Relaxed structures: Fm-3m Pt(111) on P-3m1 Sc2C(0001)

4 cells of Pt(111) on 3 of Sc2C(0001), with [1-10] along [1-100]; the film is strained by +3.4% and +3.4% in the plane and −4.0% along its normal. The learned potential PET-MAD placed the film on the substrate, for up to three pairs of terminations. DFT then relaxed up to 6 Å on each side of the interface, with the rest of the substrate held and the rest of the film rigid, and the same atoms of each slab alone.

The interface (C9Pt24Sc18), relaxed in r2SCAN+rVV10:
51
Lattice="0 5.7543 0 -4.9833 -2.8771 0 0 0 40.32" pbc="T T F"
Sc -4.968 0.951 6.758
Sc -1.646 0.951 6.758
Sc -3.307 3.828 6.758
C -3.309 -0.007 7.922
C -4.97 2.87 7.922
C -1.648 2.87 7.922
Sc -4.968 -0.966 9.191
Sc -3.306 1.912 9.191
Sc -1.645 4.789 9.191
Sc -3.322 -1.918 12.213
Sc -1.661 0.959 12.213
Sc 0 3.836 12.213
C -3.322 0 13.447
C 0 0 13.447
C -1.661 2.877 13.447
Sc -1.661 -0.959 14.682
Sc -3.322 1.918 14.682
Sc 0 1.918 14.682
Sc -3.329 -1.91 17.925
Sc -1.692 0.971 17.914
Sc -0.016 3.832 17.924
C -0.012 0.001 19.03
C -3.348 -0.006 19.077
C -1.674 2.893 19.078
Sc -1.654 -0.884 20.392
Sc -3.321 1.908 20.409
Sc -0.064 1.871 20.382
Pt -1.921 1.109 22.564
Pt -4.569 2.646 22.618
Pt -4.394 -0.165 22.69
Pt -2.074 3.862 22.682
Pt -3.674 -1.706 24.914
Pt -1.187 -0.322 24.899
Pt -3.611 1.222 24.914
Pt -1.12 2.569 24.912
Pt -2.817 -0.267 27.094
Pt -0.325 1.149 27.091
Pt -2.798 2.619 27.095
Pt -0.312 4.04 27.098
Pt -4.462 -0.259 29.236
Pt -1.971 1.18 29.236
Pt -4.462 2.619 29.236
Pt -1.971 4.057 29.236
Pt -3.63 -1.695 31.392
Pt -1.138 -0.257 31.392
Pt -3.63 1.182 31.392
Pt -1.138 2.621 31.392
Pt -2.795 -0.253 33.586
Pt -0.304 1.186 33.586
Pt -2.795 2.624 33.586
Pt -0.304 4.063 33.586

The strained slab of Fm-3m Pt(111) alone (Pt24), relaxed in r2SCAN+rVV10:
24
Lattice="0 5.7543 0 -4.9833 -2.8771 0 0 0 24" pbc="T T F"
Pt -4.48 -0.296 6.594
Pt -1.989 1.143 6.594
Pt -4.48 2.581 6.594
Pt -1.989 4.02 6.594
Pt -3.651 -1.738 8.789
Pt -1.16 -0.299 8.789
Pt -3.651 1.139 8.789
Pt -1.16 2.578 8.789
Pt -2.812 -0.284 10.935
Pt -0.321 1.154 10.935
Pt -2.812 2.593 10.935
Pt -0.321 4.031 10.935
Pt -4.472 -0.282 13.08
Pt -1.98 1.157 13.08
Pt -4.472 2.596 13.08
Pt -1.98 4.034 13.08
Pt -3.639 -1.718 15.237
Pt -1.147 -0.28 15.237
Pt -3.639 1.159 15.237
Pt -1.147 2.598 15.237
Pt -2.805 -0.276 17.43
Pt -0.313 1.163 17.43
Pt -2.805 2.601 17.43
Pt -0.313 4.04 17.43
